Relaxed structures from a DFT study of CH3NCH2 adsorbed on Si-terminated C54-TiSi2(111)

They can include metastable forms and reference structures, such as a clean host or a free molecule. Learned potentials proposed many of the starting structures, and made any amorphous part.

A slab (C2H5NSi48Ti24), relaxed in rev-vdW-DF2 with the first 30 atoms held:
80
Lattice="11.8869 0 0 -3.2621 11.4608 0 0 0 22.5" pbc="T T F"
Si 0.07 2.651 6
Si 6.014 2.651 6
Si 2.945 6.471 6
Si 8.889 6.471 6
Si -0.123 10.292 6
Si 5.82 10.292 6
Si 3.042 1.896 6.934
Si 8.986 1.896 6.934
Si -0.026 5.716 6.934
Si 5.917 5.716 6.934
Si 2.849 9.536 6.934
Si 8.792 9.536 6.934
Ti 5.072 0.384 7.256
Ti 11.016 0.384 7.256
Ti 2.004 4.204 7.256
Ti 7.947 4.204 7.256
Ti -1.065 8.024 7.256
Ti 4.879 8.024 7.256
Ti -0.968 3.448 8.19
Ti 4.975 3.448 8.19
Ti 1.907 7.269 8.19
Ti 7.85 7.269 8.19
Ti -1.162 11.089 8.19
Ti 4.782 11.089 8.19
Si 1.062 1.936 8.512
Si 7.005 1.936 8.512
Si 3.937 5.757 8.512
Si 9.88 5.757 8.512
Si 0.868 9.577 8.512
Si 6.812 9.577 8.512
Si 9.935 1.226 9.448
Si 3.793 8.845 9.448
Si 3.995 1.205 9.459
Si 0.928 5.023 9.457
Si 6.865 5.03 9.454
Si -2.125 8.851 9.46
Si 2.921 3.451 9.726
Si 8.861 3.464 9.722
Si -0.135 7.272 9.74
Si 5.778 7.273 9.71
Si 2.736 11.097 9.723
Si 8.638 11.082 9.742
Si -0.052 2.671 10.532
Si 5.881 2.707 10.538
Si 8.783 6.506 10.541
Si -0.196 10.342 10.509
Si 2.807 6.518 10.553
Si 5.71 10.389 10.583
Ti 2 1.161 11.149
Ti 7.914 1.211 11.084
Ti -1.069 4.991 11.129
Ti 4.858 5.002 11.12
Ti 7.731 8.808 11.07
Ti 1.821 8.837 11.158
Ti 4.968 0.442 11.889
Ti 1.878 4.27 11.887
Ti 7.804 4.263 11.891
Ti 4.731 8.041 11.899
Ti -1.2 8.09 11.895
Ti 10.862 0.447 11.98
Si 9.746 2.75 12.235
Si 6.704 6.54 12.203
Si 3.818 2.739 12.257
Si 0.75 6.569 12.261
Si 3.763 10.428 12.252
Si -2.421 10.335 12.379
Si 6.158 2.607 12.896
Si 0.184 2.689 12.883
Si 3.087 6.414 12.924
Si 9.032 6.434 12.906
Si 6.112 9.886 12.921
Si -0.057 10.31 12.864
N 6.988 11.108 13.922
C 8.426 10.866 14.09
H 8.618 9.904 14.602
H 0.263 0.223 14.661
H 8.548 0.591 14.723
C 9.584 0.368 15.017
H 10.104 1.32 15.208
H 6.319 11.221 15.937

A slab (C2H5NSi48Ti24), relaxed in rev-vdW-DF2 with the first 30 atoms held:
80
Lattice="11.8869 0 0 -3.2621 11.4608 0 0 0 22.5" pbc="T T F"
Si 0.07 2.651 6
Si 6.014 2.651 6
Si 2.945 6.471 6
Si 8.889 6.471 6
Si -0.123 10.292 6
Si 5.82 10.292 6
Si 3.042 1.896 6.934
Si 8.986 1.896 6.934
Si -0.026 5.716 6.934
Si 5.917 5.716 6.934
Si 2.849 9.536 6.934
Si 8.792 9.536 6.934
Ti 5.072 0.384 7.256
Ti 11.016 0.384 7.256
Ti 2.004 4.204 7.256
Ti 7.947 4.204 7.256
Ti -1.065 8.024 7.256
Ti 4.879 8.024 7.256
Ti -0.968 3.448 8.19
Ti 4.975 3.448 8.19
Ti 1.907 7.269 8.19
Ti 7.85 7.269 8.19
Ti -1.162 11.089 8.19
Ti 4.782 11.089 8.19
Si 1.062 1.936 8.512
Si 7.005 1.936 8.512
Si 3.937 5.757 8.512
Si 9.88 5.757 8.512
Si 0.868 9.577 8.512
Si 6.812 9.577 8.512
Si 3.991 1.226 9.448
Si -2.151 8.845 9.448
Si 9.938 1.205 9.459
Si 0.921 5.03 9.454
Si 6.872 5.023 9.457
Si 3.819 8.851 9.461
Si 2.917 3.463 9.722
Si 8.864 3.45 9.726
Si -0.166 7.273 9.71
Si 5.808 7.272 9.739
Si 2.694 11.081 9.742
Si 8.68 11.096 9.722
Si -0.063 2.706 10.538
Si 5.891 2.67 10.532
Si 2.839 6.506 10.541
Si 5.747 10.342 10.509
Si 8.75 6.517 10.553
Si -0.234 10.389 10.583
Ti 1.971 1.211 11.084
Ti 7.944 1.161 11.149
Ti -1.086 5.001 11.12
Ti 4.874 4.99 11.129
Ti 1.787 8.807 11.07
Ti 7.765 8.836 11.158
Ti 10.911 0.441 11.888
Ti 1.86 4.262 11.891
Ti 7.821 4.269 11.887
Ti -1.212 8.041 11.899
Ti 4.742 8.089 11.896
Ti 4.919 0.446 11.98
Si 3.802 2.749 12.237
Si 0.76 6.54 12.203
Si 9.761 2.739 12.258
Si 6.693 6.568 12.261
Si -2.181 10.428 12.253
Si 3.523 10.335 12.377
Si 0.215 2.606 12.896
Si 6.126 2.69 12.882
Si 3.089 6.432 12.906
Si 9.03 6.415 12.924
Si 0.17 9.885 12.922
Si 5.886 10.31 12.864
N 1.045 11.106 13.924
C 2.483 10.868 14.09
H 2.678 9.906 14.601
H 6.205 0.226 14.661
H 2.605 0.585 14.729
C 3.642 0.368 15.019
H 4.16 1.322 15.207
H 0.382 11.223 15.94

A slab (C2H5NSi48Ti24), relaxed in rev-vdW-DF2 with the first 30 atoms held:
80
Lattice="11.8869 0 0 -3.2621 11.4608 0 0 0 22.5" pbc="T T F"
Si 0.07 2.651 6
Si 6.014 2.651 6
Si 2.945 6.471 6
Si 8.889 6.471 6
Si -0.123 10.292 6
Si 5.82 10.292 6
Si 3.042 1.896 6.934
Si 8.986 1.896 6.934
Si -0.026 5.716 6.934
Si 5.917 5.716 6.934
Si 2.849 9.536 6.934
Si 8.792 9.536 6.934
Ti 5.072 0.384 7.256
Ti 11.016 0.384 7.256
Ti 2.004 4.204 7.256
Ti 7.947 4.204 7.256
Ti -1.065 8.024 7.256
Ti 4.879 8.024 7.256
Ti -0.968 3.448 8.19
Ti 4.975 3.448 8.19
Ti 1.907 7.269 8.19
Ti 7.85 7.269 8.19
Ti -1.162 11.089 8.19
Ti 4.782 11.089 8.19
Si 1.062 1.936 8.512
Si 7.005 1.936 8.512
Si 3.937 5.757 8.512
Si 9.88 5.757 8.512
Si 0.868 9.577 8.512
Si 6.812 9.577 8.512
Si 3.989 1.206 9.447
Si 6.852 5.046 9.439
Si 9.955 1.212 9.462
Si 0.924 5.021 9.466
Si -2.14 8.844 9.457
Si 3.794 8.848 9.452
Si 2.936 3.461 9.726
Si -0.147 7.267 9.727
Si 5.791 7.287 9.731
Si 2.713 11.088 9.706
Si 8.68 11.095 9.742
Si 8.838 3.45 9.761
Si -0.006 2.689 10.502
Si 2.821 6.525 10.541
Si 8.751 6.482 10.519
Si -0.259 10.338 10.545
Si 5.706 10.323 10.542
Si 5.911 2.745 10.617
Ti 7.93 1.163 11.049
Ti -1.082 4.968 11.148
Ti 4.858 5.027 11.104
Ti 1.789 8.822 11.118
Ti 7.743 8.811 11.131
Ti 2.02 1.197 11.16
Ti 4.916 0.401 11.873
Ti 10.868 0.441 11.905
Ti 1.905 4.249 11.898
Ti -1.185 8.094 11.882
Ti 4.716 8.094 11.893
Ti 7.8 4.313 11.959
Si 3.628 10.385 12.221
Si 3.996 2.782 12.274
Si 0.74 6.547 12.256
Si 6.638 6.569 12.285
Si -2.324 10.39 12.255
Si 9.58 2.639 12.494
Si 0.09 2.686 12.839
Si 3.078 6.427 12.902
Si 8.957 6.584 12.857
Si 0.01 10.24 12.915
Si 5.963 10.234 12.908
Si 6.333 2.168 12.969
N 8.642 3.432 13.879
C 7.445 2.771 14.432
H 10.297 4.593 14.522
C 9.404 4.108 14.941
H 7.708 1.891 15.057
H 6.893 3.487 15.067
H 8.783 4.877 15.429
H 9.725 3.375 15.703

A slab (C2H5NSi48Ti24), relaxed in rev-vdW-DF2 with the first 30 atoms held:
80
Lattice="11.8869 0 0 -3.2621 11.4608 0 0 0 22.5" pbc="T T F"
Si 0.07 2.651 6
Si 6.014 2.651 6
Si 2.945 6.471 6
Si 8.889 6.471 6
Si -0.123 10.292 6
Si 5.82 10.292 6
Si 3.042 1.896 6.934
Si 8.986 1.896 6.934
Si -0.026 5.716 6.934
Si 5.917 5.716 6.934
Si 2.849 9.536 6.934
Si 8.792 9.536 6.934
Ti 5.072 0.384 7.256
Ti 11.016 0.384 7.256
Ti 2.004 4.204 7.256
Ti 7.947 4.204 7.256
Ti -1.065 8.024 7.256
Ti 4.879 8.024 7.256
Ti -0.968 3.448 8.19
Ti 4.975 3.448 8.19
Ti 1.907 7.269 8.19
Ti 7.85 7.269 8.19
Ti -1.162 11.089 8.19
Ti 4.782 11.089 8.19
Si 1.062 1.936 8.512
Si 7.005 1.936 8.512
Si 3.937 5.757 8.512
Si 9.88 5.757 8.512
Si 0.868 9.577 8.512
Si 6.812 9.577 8.512
Si 3.996 1.23 9.448
Si 9.957 1.213 9.444
Si 6.862 5.017 9.45
Si 0.934 5.027 9.462
Si -2.142 8.845 9.458
Si 3.805 8.854 9.468
Si 8.857 3.45 9.738
Si 2.925 3.457 9.726
Si -0.153 7.261 9.728
Si 5.794 7.272 9.727
Si 2.7 11.104 9.744
Si 8.684 11.098 9.735
Si -0.033 2.697 10.537
Si 2.824 6.534 10.535
Si 8.757 6.495 10.537
Si 5.747 10.34 10.506
Si -0.226 10.357 10.513
Si 5.88 2.696 10.633
Ti 7.97 1.165 11.081
Ti -1.071 4.996 11.131
Ti 4.845 5.013 11.058
Ti 1.798 8.826 11.117
Ti 7.743 8.802 11.118
Ti 2.021 1.191 11.152
Ti 10.875 0.469 11.877
Ti 1.923 4.241 11.909
Ti 7.757 4.227 11.917
Ti -1.221 8.061 11.892
Ti 4.74 8.105 11.903
Ti 4.896 0.405 11.972
Si 6.665 6.54 12.237
Si 0.764 6.554 12.239
Si 4.031 2.773 12.317
Si 9.736 2.751 12.279
Si -2.388 10.37 12.269
Si 3.619 10.415 12.409
Si 0.193 2.635 12.893
Si 3.11 6.42 12.892
Si 8.997 6.398 12.896
Si -0.1 10.231 12.864
Si 5.989 10.235 12.858
Si 6.392 2.39 13.108
N 2.803 11.181 13.861
C 6.599 0.977 14.425
H 2.068 9.292 14.498
H 7.651 0.867 14.762
C 2.374 10.258 14.926
H 5.991 1.254 15.306
H 1.524 10.685 15.484
H 3.209 10.077 15.628
